Relaxed point defects in Zn4MgTe5 (I-4)

Each is one defect in a periodic cell, named by the atoms that it adds and removes. Nearby atoms may have rearranged, and its site needn't be the most stable one. Unless it was free, the lattice is the bulk crystal's, which may come from another functional.

One Te vacancy (Mg5Te24Zn20, charge +2), relaxed in r2SCAN+rVV10:
49
Lattice="0 9.725 0 -9.725 0 0 -4.8625 4.8625 15.3987" pbc="T T T"
Zn -5.789 1.908 0
Zn -3.937 7.821 -0.001
Mg -9.726 9.723 0.015
Te -3.841 2.842 1.5
Te -5.88 6.881 1.493
Te -7.708 1.023 1.574
Te -2.017 8.706 1.577
Mg -4.865 4.862 3.06
Zn -6.767 8.803 3.067
Zn -2.954 10.645 3.08
Zn -8.541 2.496 3.499
Zn -1.186 7.215 3.484
Te -10.794 2.008 4.576
Te -8.661 7.717 4.561
Te -4.865 9.724 4.631
Te -2.914 5.845 4.745
Te -6.815 3.881 4.75
Zn -11.624 3.907 6.231
Zn -7.835 5.826 6.227
Zn -3.928 7.82 6.216
Mg -9.724 9.72 6.211
Zn -5.794 11.632 6.221
Te -5.894 6.866 7.643
Te -3.827 2.852 7.653
Te -9.724 4.859 7.727
Te -11.737 8.703 7.774
Te -7.707 10.738 7.775
Zn -8.755 2.928 9.24
Mg -4.859 4.863 9.236
Zn -10.687 6.787 9.241
Zn -6.794 8.745 9.237
Zn -12.64 10.692 9.238
Te -8.708 7.706 10.708
Te -4.86 9.729 10.736
Te -10.735 11.745 10.711
Te -6.87 3.832 10.824
Te -12.579 5.901 10.825
Zn -3.896 7.84 12.243
Zn -5.821 11.621 12.238
Zn -11.629 3.941 12.257
Zn -7.814 5.793 12.264
Mg -9.721 9.725 12.271
Te -5.834 6.811 13.723
Te -13.606 12.647 13.719
Te -9.724 4.865 13.847
Te -11.736 8.669 13.906
Te -7.708 10.788 13.906
Zn -7.212 8.532 14.985
Zn -12.238 10.921 14.979

One Te vacancy (Mg5Te24Zn20, charge -2), relaxed in r2SCAN+rVV10:
49
Lattice="0 9.725 0 -9.725 0 0 -4.8625 4.8625 15.3987" pbc="T T T"
Zn -3.878 7.757 0.049
Zn -1.568 3.704 0.376
Zn -8.551 6.208 0.862
Te -3.899 2.858 1.457
Te -5.927 6.861 1.498
Te -7.769 1.034 1.614
Te -2.011 8.777 1.613
Zn -9.632 3.065 2.038
Zn -10.201 6.749 2.585
Zn -2.973 1.03 3.108
Mg -4.846 4.877 3.142
Zn -6.737 8.785 3.105
Te -10.674 2.078 4.438
Te -2.626 5.919 4.47
Te -6.962 3.831 4.56
Te -8.66 7.739 4.595
Te -4.839 9.751 4.665
Zn -11.619 3.942 6.043
Zn -3.78 7.741 6.037
Zn -5.844 2.038 6.103
Zn -7.712 5.769 6.109
Mg -9.707 9.797 6.083
Te -3.798 2.885 7.602
Te -5.786 6.844 7.604
Te -9.697 4.853 7.687
Te -11.694 8.72 7.732
Te -7.688 10.743 7.754
Zn -10.662 6.774 9.231
Zn -6.75 8.732 9.221
Zn -2.927 10.691 9.236
Zn -8.778 12.639 9.248
Mg -4.837 4.84 9.269
Te -8.712 7.739 10.74
Te -4.843 9.708 10.779
Te -10.696 11.646 10.78
Te -6.862 3.777 10.864
Te -12.535 5.855 10.868
Zn -7.805 5.795 12.304
Zn -13.521 7.818 12.387
Zn -5.858 11.575 12.42
Zn -11.648 13.561 12.367
Mg -9.73 9.652 12.562
Te -5.877 6.86 13.722
Te -13.568 12.488 13.846
Te -9.712 4.824 13.871
Te -11.86 8.826 14.127
Te -7.591 10.586 14.152
Mg -4.86 4.856 15.332
Zn -10.769 6.782 15.369

One Te vacancy (Mg5Te24Zn20, charge +1, atomic moments summing to 0.3 μB), loosely relaxed in r2SCAN+rVV10:
49
Lattice="0 9.725 0 -9.725 0 0 -4.8625 4.8625 15.3987" pbc="T T T"
Zn -5.798 1.902 0.007
Zn -3.925 7.794 0.003
Mg -9.698 9.725 0.028
Te -3.822 2.849 1.491
Te -5.898 6.879 1.499
Te -7.709 1.065 1.603
Te -2.014 8.694 1.586
Zn -8.759 2.98 3.076
Mg -4.881 4.849 3.072
Zn -6.778 8.811 3.073
Zn -2.939 10.675 3.092
Zn -1.096 7 3.303
Te -10.734 2.028 4.513
Te -8.681 7.695 4.533
Te -4.857 9.722 4.619
Te -6.876 3.851 4.679
Te -2.891 5.839 4.714
Mg -9.719 9.731 6.134
Zn -11.618 3.872 6.176
Zn -7.81 5.802 6.176
Zn -3.909 7.815 6.189
Zn -5.823 11.635 6.172
Te -3.841 2.85 7.624
Te -5.887 6.862 7.629
Te -9.723 4.857 7.708
Te -11.716 8.709 7.756
Te -7.724 10.73 7.758
Zn -8.767 2.927 9.24
Mg -4.857 4.857 9.233
Zn -10.681 6.783 9.242
Zn -6.804 8.745 9.233
Zn -2.921 10.692 9.231
Te -8.714 7.715 10.732
Te -10.733 11.722 10.731
Te -6.872 3.846 10.837
Te -12.571 5.869 10.844
Te -4.86 9.719 10.75
Zn -11.64 3.9 12.315
Zn -7.803 5.809 12.313
Zn -3.887 7.816 12.274
Mg -9.715 9.722 12.348
Zn -5.829 11.63 12.271
Te -5.831 6.838 13.775
Te -13.609 12.588 13.781
Te -9.718 4.853 13.862
Te -11.749 8.677 13.942
Te -7.673 10.749 13.956
Zn -12.5 10.773 15.241
Zn -6.897 8.654 15.261

One Mg vacancy (Mg4Te25Zn20, charge -2), relaxed in r2SCAN+rVV10:
49
Lattice="0 9.725 0 -9.725 0 0 -4.8625 4.8625 15.3987" pbc="T T T"
Zn -5.905 1.868 0.082
Zn -3.817 7.852 0.076
Te -7.885 0.926 1.474
Te -3.852 2.851 1.454
Te -9.725 4.863 1.528
Te -5.875 6.887 1.453
Te -1.833 8.807 1.458
Zn -8.711 2.87 2.975
Mg -4.863 4.868 3.037
Zn -1.009 6.865 2.964
Zn -6.811 8.848 2.993
Zn -2.904 10.608 2.979
Te -10.732 2.007 4.519
Te -8.714 7.722 4.517
Te -4.855 9.731 4.587
Te -6.877 3.844 4.666
Te -2.847 5.893 4.655
Zn -11.64 3.895 6.112
Zn -7.818 5.84 6.126
Zn -3.896 7.814 6.136
Mg -9.726 9.725 6.124
Zn -5.828 11.641 6.14
Te -3.847 2.868 7.627
Te -5.874 6.865 7.628
Te -9.728 4.86 7.698
Te -11.724 8.709 7.768
Te -7.722 10.738 7.765
Zn -8.751 2.946 9.276
Mg -4.863 4.864 9.274
Zn -10.698 6.769 9.28
Zn -6.773 8.757 9.257
Zn -2.949 10.69 9.253
Te -8.702 7.716 10.733
Te -10.751 11.74 10.734
Te -4.86 9.725 10.804
Te -6.872 3.859 10.877
Te -12.585 5.872 10.878
Zn -7.739 5.877 12.427
Zn -3.982 7.773 12.413
Mg -9.73 9.726 12.361
Zn -5.743 11.681 12.402
Zn -11.724 13.579 12.43
Te -9.728 4.86 13.874
Te -5.791 6.7 13.923
Te -11.746 8.715 13.946
Te -7.705 10.738 13.934
Te -13.668 12.753 13.927
Zn -6.733 8.683 15.319
Zn -12.724 10.771 15.321

One Mg vacancy (Mg4Te25Zn20, charge -1, atomic moments summing to 0.7 μB), relaxed in r2SCAN+rVV10:
49
Lattice="0 9.725 0 -9.725 0 0 -4.8625 4.8625 15.3987" pbc="T T T"
Zn -5.905 1.88 0.096
Zn -3.82 7.852 0.08
Te -1.817 8.788 1.437
Te -7.883 0.908 1.457
Te -3.843 2.84 1.45
Te -9.721 4.847 1.531
Te -5.865 6.891 1.459
Zn -8.714 2.858 2.997
Mg -4.861 4.863 3.048
Zn -1.014 6.869 2.985
Zn -6.808 8.854 3.01
Zn -2.899 10.604 2.982
Te -10.733 1.994 4.513
Te -8.71 7.713 4.513
Te -4.845 9.728 4.581
Te -6.873 3.831 4.662
Te -2.846 5.891 4.656
Zn -11.64 3.896 6.112
Zn -7.818 5.838 6.127
Zn -3.897 7.817 6.143
Mg -9.723 9.718 6.131
Zn -5.827 11.638 6.145
Te -3.844 2.866 7.622
Te -5.877 6.872 7.627
Te -9.728 4.858 7.691
Te -11.728 8.714 7.772
Te -7.723 10.739 7.77
Zn -8.772 2.945 9.27
Mg -4.864 4.868 9.263
Zn -10.69 6.777 9.264
Zn -6.776 8.769 9.262
Zn -2.958 10.695 9.251
Te -8.704 7.722 10.733
Te -10.767 11.744 10.744
Te -4.86 9.738 10.823
Te -6.884 3.861 10.862
Te -12.581 5.89 10.866
Zn -7.741 5.879 12.406
Zn -3.978 7.778 12.406
Mg -9.74 9.729 12.361
Zn -5.803 11.692 12.39
Zn -11.695 13.628 12.409
Te -9.717 4.873 13.878
Te -5.783 6.681 13.906
Te -7.707 10.716 13.944
Te -13.652 12.73 13.892
Te -11.759 8.728 13.952
Zn -6.73 8.674 15.338
Zn -12.712 10.773 15.372

One Zn vacancy (Mg5Te25Zn19, charge -2), relaxed in r2SCAN+rVV10:
49
Lattice="0 9.725 0 -9.725 0 0 -4.8625 4.8625 15.3987" pbc="T T T"
Zn -3.903 7.788 0.033
Zn -5.897 1.847 0.085
Zn -1.861 3.944 0.085
Zn -7.907 5.807 0.052
Mg -9.645 9.747 0.086
Te -3.857 2.849 1.468
Te -5.884 6.824 1.471
Te -9.673 4.765 1.624
Te -2.014 8.726 1.611
Te -7.755 1.109 1.711
Zn -10.669 6.732 3.003
Zn -6.812 8.788 2.993
Zn -2.905 1 3.161
Mg -4.923 4.803 3.154
Te -10.642 2.066 4.437
Te -8.711 7.714 4.538
Te -6.982 3.78 4.62
Te -4.884 9.725 4.615
Te -2.85 5.868 4.673
Zn -5.838 2.001 6.105
Zn -11.619 3.809 6.074
Zn -7.74 5.769 6.075
Zn -3.887 7.809 6.117
Mg -9.765 9.792 6.056
Te -3.835 2.851 7.627
Te -5.867 6.876 7.623
Te -9.72 4.862 7.664
Te -11.713 8.709 7.749
Te -7.721 10.728 7.74
Zn -8.766 2.937 9.192
Mg -4.852 4.862 9.214
Zn -10.679 6.76 9.216
Zn -6.775 8.766 9.219
Zn -2.948 10.679 9.219
Te -8.708 7.717 10.71
Te -10.737 11.724 10.706
Te -6.874 3.849 10.824
Te -12.58 5.886 10.847
Te -4.859 9.721 10.787
Zn -11.642 3.895 12.324
Zn -7.796 5.826 12.333
Mg -9.742 9.713 12.342
Zn -5.835 11.653 12.327
Zn -13.623 7.807 12.367
Te -5.879 6.861 13.821
Te -13.58 12.594 13.792
Te -9.723 4.855 13.865
Te -7.718 10.731 13.923
Te -11.732 8.704 13.951

One Zn vacancy (Mg5Te25Zn19, charge -1, atomic moments summing to 0.6 μB), relaxed in r2SCAN+rVV10:
49
Lattice="0 9.725 0 -9.725 0 0 -4.8625 4.8625 15.3987" pbc="T T T"
Zn -7.902 5.818 0.047
Zn -3.902 7.795 0.033
Mg -9.69 0.041 0.081
Zn -5.868 1.886 0.059
Zn -1.87 3.944 0.065
Te -3.846 2.85 1.471
Te -5.893 6.856 1.472
Te -9.67 4.747 1.602
Te -2.015 8.709 1.627
Te -7.729 1.11 1.688
Zn -10.671 6.715 3.021
Zn -6.804 8.795 3.042
Mg -4.923 4.818 3.148
Zn -2.902 1.005 3.176
Te -10.623 2.064 4.42
Te -8.719 7.707 4.533
Te -6.983 3.757 4.596
Te -4.871 9.716 4.623
Te -2.848 5.86 4.675
Zn -5.84 1.999 6.112
Zn -11.615 3.802 6.083
Zn -7.777 5.763 6.081
Zn -3.889 7.801 6.147
Mg -9.77 9.799 6.073
Te -3.835 2.847 7.617
Te -5.879 6.847 7.607
Te -9.721 4.843 7.667
Te -7.716 10.72 7.739
Te -11.711 8.704 7.753
Zn -8.763 2.928 9.208
Mg -4.852 4.854 9.221
Zn -10.676 6.76 9.218
Zn -6.773 8.757 9.217
Zn -2.952 10.682 9.22
Te -8.705 7.712 10.703
Te -10.742 11.724 10.707
Te -6.878 3.85 10.831
Te -12.573 5.881 10.844
Te -4.862 9.724 10.783
Zn -11.644 3.895 12.324
Zn -7.806 5.832 12.331
Mg -9.732 9.717 12.331
Zn -5.835 11.665 12.329
Zn -13.619 7.812 12.35
Te -5.879 6.872 13.807
Te -13.581 12.606 13.807
Te -9.726 4.854 13.871
Te -11.731 8.719 13.943
Te -7.718 10.741 13.926

One interstitial Te atom (Mg5Te26Zn20, charge -2), loosely relaxed in r2SCAN+rVV10:
51
Lattice="0 9.725 0 -9.725 0 0 -4.8625 4.8625 15.3987" pbc="T T T"
Zn -5.841 1.973 0.045
Te -9.853 5.071 1.344
Te -2.089 8.991 1.395
Te -3.944 3.049 1.506
Te -5.89 6.954 1.463
Te -7.796 1.11 1.575
Zn -10.59 7.203 2.813
Zn -9.18 3.091 2.882
Zn -3.072 1.091 3.05
Zn -6.769 8.904 3.068
Mg -4.918 5.034 3.309
Te -7.318 3.909 4.328
Te -2.582 6.251 4.365
Te -10.878 1.989 4.547
Te -8.691 7.894 4.482
Te -4.883 9.833 4.641
Te -4.52 4.162 5.954
Zn -7.887 5.831 5.968
Zn -3.851 7.819 6.018
Mg -9.729 9.8 6.171
Zn -2.089 3.524 6.504
Zn -5.411 11.562 6.568
Te -5.949 6.985 7.538
Te -9.747 4.766 7.636
Te -7.663 10.816 7.745
Te -11.628 8.532 7.79
Te -3.501 11.933 8.411
Mg -4.762 4.706 8.796
Zn -8.7 2.971 9.233
Zn -10.663 6.591 9.233
Zn -6.791 8.794 9.175
Zn -12.313 10.081 9.79
Te -6.73 3.884 10.733
Te -12.658 5.772 10.75
Te -8.694 7.648 10.66
Te -4.906 9.521 10.921
Te -10.475 11.644 10.901
Zn -11.628 3.871 12.244
Zn -5.805 11.634 12.227
Zn -7.774 5.767 12.253
Zn -3.929 7.612 12.38
Mg -9.623 9.559 12.396
Te -13.553 12.568 13.711
Te -9.767 4.932 13.809
Te -5.953 6.852 13.829
Te -11.759 8.686 13.893
Te -7.716 10.817 13.878
Mg -14.52 4.866 15.309
Zn -6.885 8.829 15.349
Zn -8.826 12.723 15.342
Zn -12.631 10.711 15.359

One interstitial Te atom (Mg5Te26Zn20, charge -1, atomic moments summing to 0.6 μB), loosely relaxed in r2SCAN+rVV10:
51
Lattice="0 9.725 0 -9.725 0 0 -4.8625 4.8625 15.3987" pbc="T T T"
Zn -5.815 1.958 0.002
Te -9.83 4.942 1.401
Te -5.843 6.94 1.4
Te -3.89 2.946 1.481
Te -2.028 8.821 1.495
Te -7.707 1.048 1.599
Zn -9.037 2.891 2.93
Zn -10.534 7.009 2.949
Zn -2.991 1.003 3.035
Zn -6.758 8.783 3.072
Mg -4.813 4.996 3.153
Te -7.462 4.536 4.091
Te -2.603 6.101 4.543
Te -10.875 2.057 4.553
Te -8.764 8.065 4.564
Te -4.809 9.664 4.607
Te -5.043 3.895 5.761
Zn -2.227 3.919 6.108
Zn -7.987 6.076 6.157
Zn -3.82 7.78 6.15
Mg -9.814 9.922 6.271
Zn -5.434 11.258 6.575
Te -9.764 4.772 7.624
Te -5.901 6.965 7.606
Te -7.672 10.754 7.814
Te -11.636 8.556 7.851
Te -3.427 12.111 8.128
Mg -4.816 4.688 8.842
Zn -8.694 2.985 9.239
Zn -10.63 6.589 9.272
Zn -6.753 8.765 9.257
Zn -12.366 10.269 9.686
Te -12.651 5.772 10.75
Te -8.677 7.654 10.696
Te -6.742 3.871 10.756
Te -4.857 9.603 10.899
Te -10.504 11.672 10.879
Zn -11.636 3.881 12.263
Zn -7.736 5.778 12.269
Zn -13.622 7.641 12.344
Zn -5.79 11.653 12.268
Mg -9.633 9.591 12.393
Te -9.733 4.931 13.788
Te -5.899 6.84 13.828
Te -13.54 12.571 13.759
Te -11.749 8.687 13.901
Te -7.705 10.814 13.882
Zn -6.865 8.81 15.32
Zn -8.789 12.748 15.321
Mg -14.528 4.855 15.371
Zn -12.652 10.68 15.384

Te in place of one Mg atom (Mg4Te26Zn20, charge +2), loosely relaxed in r2SCAN+rVV10:
50
Lattice="0 9.725 0 -9.725 0 0 -4.8625 4.8625 15.3987" pbc="T T T"
Zn -1.952 3.941 0.052
Zn -7.774 5.774 0.059
Te -3.858 2.856 1.472
Te -9.727 4.863 1.536
Te -5.872 6.867 1.48
Te -7.558 1.085 1.747
Te -2.153 8.641 1.726
Zn -2.961 1.06 3.147
Mg -4.859 4.862 3.101
Zn -8.793 3.015 3.153
Zn -10.644 6.714 3.156
Zn -6.739 8.681 3.151
Te -10.73 2.012 4.571
Te -8.708 7.724 4.567
Te -4.848 9.728 4.629
Te -6.863 3.845 4.693
Te -2.86 5.888 4.692
Zn -11.651 3.909 6.165
Zn -7.818 5.814 6.165
Zn -3.887 7.815 6.18
Mg -9.727 9.725 6.193
Zn -5.847 11.638 6.177
Te -3.854 2.849 7.612
Te -5.88 6.865 7.603
Te -9.732 4.864 7.697
Te -11.735 8.713 7.781
Te -7.718 10.743 7.78
Zn -8.783 2.947 9.228
Mg -4.863 4.861 9.201
Zn -10.678 6.782 9.229
Zn -6.78 8.742 9.198
Zn -2.959 10.693 9.217
Te -8.704 7.734 10.697
Te -10.753 11.714 10.701
Te -6.875 3.846 10.818
Te -12.581 5.878 10.822
Te -4.873 9.715 10.761
Zn -11.569 3.943 12.233
Zn -7.874 5.79 12.23
Zn -5.918 11.609 12.242
Zn -13.544 7.833 12.254
Mg -9.729 9.723 12.301
Te -5.958 7.016 13.65
Te -13.495 12.424 13.647
Te -9.722 4.864 13.85
Te -11.735 8.714 13.925
Te -7.72 10.733 13.921
Zn -10.647 6.804 15.342
Zn -8.824 12.63 15.334
Te -4.864 14.564 15.396

Te in place of one Mg atom (Mg4Te26Zn20, charge +1, atomic moments summing to 0.6 μB), loosely relaxed in r2SCAN+rVV10:
50
Lattice="0 9.725 0 -9.725 0 0 -4.8625 4.8625 15.3987" pbc="T T T"
Zn -5.834 1.896 0.006
Zn -3.956 7.783 0.013
Zn -1.955 3.967 0.065
Zn -7.773 5.745 0.066
Te -3.86 2.857 1.475
Te -5.898 6.86 1.497
Te -7.707 1.013 1.618
Te -9.726 4.863 1.562
Te -2.201 8.611 1.84
Zn -8.751 2.935 3.086
Mg -4.858 4.862 3.102
Zn -6.786 8.759 3.086
Zn -2.972 1.07 3.171
Zn -10.643 6.707 3.198
Te -10.717 2.023 4.574
Te -8.693 7.735 4.581
Te -4.882 9.736 4.632
Te -6.874 3.844 4.684
Te -2.866 5.867 4.727
Zn -11.626 3.9 6.188
Zn -7.813 5.815 6.161
Zn -3.893 7.827 6.17
Mg -9.719 9.737 6.19
Zn -5.838 11.656 6.173
Te -3.845 2.859 7.627
Te -5.87 6.851 7.609
Te -9.712 4.866 7.715
Te -11.734 8.72 7.769
Te -7.702 10.75 7.782
Zn -8.725 2.961 9.244
Mg -4.853 4.863 9.229
Zn -10.688 6.79 9.225
Zn -6.776 8.732 9.191
Zn -2.936 10.704 9.222
Te -8.725 7.758 10.677
Te -4.86 9.711 10.724
Te -10.71 11.726 10.688
Te -12.563 5.874 10.842
Te -6.845 3.864 10.87
Zn -11.512 3.943 12.256
Zn -7.847 5.861 12.252
Zn -13.509 7.867 12.253
Mg -9.691 9.75 12.328
Zn -5.832 11.6 12.262
Te -5.947 7.135 13.616
Te -13.399 12.357 13.622
Te -9.675 4.878 13.879
Te -11.69 8.702 13.932
Te -7.69 10.785 13.944
Te -5.296 14.353 15.054

Mg in place of one Te atom (Mg6Te24Zn20, charge +2), relaxed in r2SCAN+rVV10:
50
Lattice="0 9.725 0 -9.725 0 0 -4.8625 4.8625 15.3987" pbc="T T T"
Te -3.854 2.878 1.482
Te -5.941 6.897 1.528
Te -7.767 1.102 1.582
Te -9.722 4.911 1.579
Te -2.044 8.777 1.613
Zn -6.533 9.04 2.924
Zn -1.268 6.746 2.972
Zn -2.935 1.04 3.109
Zn -8.811 2.956 3.141
Mg -4.819 4.876 3.096
Mg -8.193 6.733 3.778
Te -10.673 1.867 4.604
Te -6.894 3.926 4.703
Te -4.827 9.775 4.688
Te -2.836 5.82 4.771
Mg -9.557 9.356 5.93
Zn -11.602 3.768 6.181
Zn -3.852 7.799 6.193
Zn -5.837 11.637 6.277
Zn -7.754 5.672 6.482
Te -3.848 2.868 7.655
Te -5.855 6.929 7.661
Te -11.642 8.716 7.69
Te -7.795 10.665 7.681
Te -9.797 4.842 7.769
Zn -2.914 10.671 9.208
Zn -8.782 12.593 9.235
Mg -4.86 4.876 9.278
Zn -10.726 6.835 9.286
Zn -6.804 8.807 9.278
Te -8.716 7.725 10.721
Te -10.755 11.724 10.713
Te -6.903 3.833 10.819
Te -4.843 9.736 10.755
Te -12.588 5.904 10.876
Zn -11.645 3.901 12.301
Zn -7.804 5.826 12.302
Zn -3.9 7.843 12.329
Mg -9.729 9.734 12.328
Zn -5.833 11.649 12.28
Te -5.878 6.888 13.791
Te -13.595 12.608 13.764
Te -9.747 4.89 13.854
Te -11.74 8.741 13.948
Te -7.716 10.766 13.936
Zn -12.707 10.732 15.331
Zn -8.746 12.72 15.343
Mg -4.879 4.866 15.366
Zn -10.685 6.814 15.382
Zn -6.833 8.755 15.351

Mg in place of one Te atom (Mg6Te24Zn20, charge +4), relaxed in r2SCAN+rVV10:
50
Lattice="0 9.725 0 -9.725 0 0 -4.8625 4.8625 15.3987" pbc="T T T"
Te -3.809 2.894 1.449
Te -5.868 6.919 1.429
Te -7.667 1.031 1.536
Te -1.998 8.722 1.516
Mg -5.021 4.914 3.027
Zn -6.739 8.8 3.01
Zn -2.954 10.594 3.03
Mg -1.898 3.957 3.083
Zn -8.403 2.445 3.5
Zn -1.173 7.337 3.47
Te -8.617 7.689 4.498
Te -10.708 1.931 4.613
Te -4.863 9.761 4.582
Te -2.907 5.866 4.73
Te -6.799 3.882 4.8
Zn -7.829 5.847 6.229
Zn -5.744 11.637 6.233
Zn -4.006 8.049 6.344
Mg -9.565 9.561 6.311
Zn -11.584 3.902 6.356
Te -5.878 6.862 7.628
Te -3.801 2.85 7.66
Te -9.679 4.89 7.745
Te -11.696 8.722 7.765
Te -7.644 10.767 7.777
Zn -8.719 2.939 9.244
Mg -4.807 4.883 9.24
Zn -6.749 8.765 9.233
Zn -10.663 6.804 9.259
Zn -12.597 10.709 9.253
Te -8.668 7.733 10.67
Te -4.82 9.738 10.714
Te -10.696 11.768 10.687
Te -6.83 3.851 10.789
Te -12.535 5.91 10.818
Zn -11.594 3.946 12.238
Zn -7.759 5.823 12.196
Zn -3.858 7.849 12.2
Mg -9.675 9.75 12.222
Zn -5.786 11.642 12.189
Te -5.788 6.813 13.682
Te -13.58 12.664 13.675
Te -9.654 4.877 13.792
Te -11.7 8.71 13.854
Te -7.677 10.835 13.861
Zn -7.177 8.565 14.823
Zn -12.239 10.941 14.94
Zn -10.75 6.722 15.214
Zn -8.788 12.689 15.343
Mg -14.548 4.864 15.36

Mg in place of one Te atom (Mg6Te24Zn20, charge -2), relaxed in r2SCAN+rVV10:
50
Lattice="0 9.725 0 -9.725 0 0 -4.8625 4.8625 15.3987" pbc="T T T"
Mg -9.672 0.025 0.035
Zn -3.939 7.773 0.122
Zn -9.45 5.779 0.523
Te -3.664 3.014 1.403
Te -5.993 6.801 1.415
Te -2.032 8.841 1.626
Te -7.623 1.016 1.661
Mg -1.172 4.346 2.248
Zn -10.013 6.958 2.598
Zn -8.751 3.174 2.877
Zn -6.621 8.718 3.035
Zn -2.909 1.11 3.083
Mg -4.82 4.95 3.054
Te -2.608 5.886 4.518
Te -8.555 7.776 4.626
Te -4.776 9.74 4.62
Te -10.658 1.895 4.659
Te -6.797 3.808 4.661
Zn -11.611 3.872 6.089
Zn -7.731 5.776 6.122
Zn -3.793 7.77 6.069
Zn -5.786 11.631 6.158
Mg -9.72 9.638 6.258
Te -3.812 2.87 7.628
Te -5.795 6.861 7.601
Te -9.688 4.839 7.673
Te -11.739 8.632 7.834
Te -7.676 10.717 7.784
Mg -4.81 4.872 9.241
Zn -2.966 10.687 9.239
Zn -8.784 12.626 9.23
Zn -10.639 6.701 9.281
Zn -6.716 8.739 9.255
Te -8.705 7.738 10.73
Te -10.763 11.706 10.722
Te -6.878 3.863 10.757
Te -4.842 9.723 10.829
Te -12.525 5.812 10.887
Zn -7.844 5.782 12.287
Zn -5.881 11.72 12.327
Zn -13.499 7.779 12.375
Mg -9.91 9.649 12.408
Zn -11.688 13.539 12.436
Te -5.847 6.761 13.663
Te -7.857 10.812 13.806
Te -9.719 4.843 13.89
Te -13.649 12.49 13.886
Te -11.884 8.82 14.132
Zn -6.128 9.045 14.923
Zn -10.706 6.829 15.341

Mg in place of one Te atom (Mg6Te24Zn20, charge -4), loosely relaxed in r2SCAN+rVV10:
50
Lattice="0 9.725 0 -9.725 0 0 -4.8625 4.8625 15.3987" pbc="T T T"
Zn -3.916 7.796 0.118
Zn -8.952 5.377 0.823
Te -3.817 2.922 1.408
Te -5.953 6.772 1.385
Te -7.686 0.921 1.634
Te -2.002 8.809 1.624
Zn -8.239 3.548 2.299
Mg -1.111 4.131 2.449
Zn -10.181 6.696 2.487
Zn -6.683 8.643 3.025
Zn -2.988 1.056 3.071
Mg -4.795 4.937 3.071
Te -10.715 2.036 4.55
Te -2.737 5.98 4.632
Te -8.672 7.762 4.565
Te -4.854 9.719 4.645
Te -6.797 3.846 4.696
Zn -1.974 3.932 6.089
Zn -7.788 5.835 6.087
Mg -9.727 9.739 6.122
Zn -3.909 7.743 6.161
Zn -5.813 11.659 6.157
Te -3.836 2.863 7.667
Te -9.724 4.857 7.669
Te -5.911 6.893 7.673
Te -11.725 8.734 7.767
Te -7.725 10.738 7.774
Zn -8.794 2.933 9.241
Mg -4.862 4.884 9.234
Zn -10.671 6.786 9.215
Zn -6.783 8.771 9.3
Zn -2.935 10.691 9.281
Te -8.736 7.732 10.737
Te -10.74 11.725 10.746
Te -6.873 3.843 10.79
Te -12.557 5.881 10.794
Te -4.857 9.738 10.826
Zn -7.807 5.794 12.321
Zn -13.542 7.772 12.373
Mg -9.819 9.675 12.425
Zn -5.818 11.727 12.401
Zn -11.751 13.63 12.384
Te -5.866 6.816 13.713
Te -9.725 4.837 13.848
Te -7.773 10.785 13.88
Te -13.533 12.467 13.866
Te -11.804 8.744 14.028
Zn -6.031 9.129 15.214
Zn -10.726 6.758 15.393
Mg -14.551 14.552 15.363

Mg in place of one Te atom (Mg6Te24Zn20, charge +1, atomic moments summing to 0.5 μB), relaxed in r2SCAN+rVV10:
50
Lattice="0 9.725 0 -9.725 0 0 -4.8625 4.8625 15.3987" pbc="T T T"
Zn -3.952 7.866 0.009
Te -3.845 2.911 1.51
Te -7.727 1.138 1.587
Te -9.688 4.948 1.599
Te -2.05 8.809 1.6
Te -5.991 7.025 1.652
Zn -1.505 6.646 2.833
Mg -4.91 4.897 3.102
Zn -2.955 1.049 3.152
Zn -8.789 2.953 3.155
Zn -7.147 9.063 3.409
Mg -8.241 6.637 3.744
Te -10.636 1.818 4.61
Te -4.877 9.743 4.635
Te -6.901 3.904 4.767
Te -2.875 5.794 4.79
Mg -9.251 9.2 5.686
Zn -11.543 3.739 6.182
Zn -3.849 7.862 6.218
Zn -7.921 5.907 6.321
Zn -5.785 11.601 6.267
Te -5.855 6.885 7.629
Te -11.508 8.716 7.583
Te -3.805 2.846 7.659
Te -7.769 10.644 7.669
Te -9.755 4.812 7.784
Zn -10.714 6.825 9.233
Zn -6.76 8.772 9.236
Zn -12.556 10.61 9.15
Zn -8.751 12.569 9.229
Mg -4.848 4.864 9.253
Te -8.697 7.719 10.704
Te -4.809 9.736 10.727
Te -10.728 11.698 10.716
Te -6.874 3.822 10.827
Te -12.581 5.924 10.855
Zn -11.636 3.908 12.264
Zn -7.805 5.823 12.299
Zn -13.612 7.86 12.327
Mg -9.698 9.717 12.333
Zn -5.796 11.643 12.292
Te -5.875 6.901 13.794
Te -13.563 12.62 13.772
Te -9.749 4.891 13.855
Te -11.73 8.769 13.959
Te -7.715 10.796 13.957
Mg -14.557 4.896 15.389
Zn -10.663 6.832 15.396
Zn -6.85 8.771 15.353
Zn -12.6 10.792 15.387
